Relaxed surfaces of Nb10S16F3 (P3m1)

Miller indices refer to the conventional cell with roughly a = 6.7 Å, c = 14.3 Å. A slab's termination, or an adsorbate's site, needn't be the most stable one. Unless it was free, the lattice is the bulk crystal's, which may come from another functional.

A (0001) slab (3 F, 10 Nb and 16 S atoms), relaxed in r2SCAN+rVV10 with the first 9 atoms held:
29
Lattice="6.6863 0 0 -3.3431 5.7905 0 0 0 26.1793" pbc="T T F"
Nb 0 3.86 12.101
S 0 1.854 13.416
S 3.343 1.93 13.378
S -1.738 4.864 13.416
S 1.738 4.864 13.416
Nb 0 0 14.98
Nb 3.343 0.043 14.956
Nb 1.708 2.874 14.956
Nb 4.978 2.874 14.956
S 0 0 7.418
S 3.343 0.01 7.448
S 1.68 2.89 7.448
S 5.006 2.89 7.448
Nb 1.629 0.94 8.99
Nb 5.057 0.94 8.99
Nb 0 3.86 8.98
Nb 3.343 3.91 8.99
S 0 0 10.568
S 3.343 0 10.554
S -1.672 2.895 10.554
S 1.672 2.895 10.554
S 3.343 1.93 16.543
S 0 1.959 16.539
S -1.647 4.811 16.539
S 1.647 4.811 16.539
Nb 0 0 18.188
F 1.409 0.813 19.076
F 5.277 0.813 19.076
F 3.343 4.164 19.076
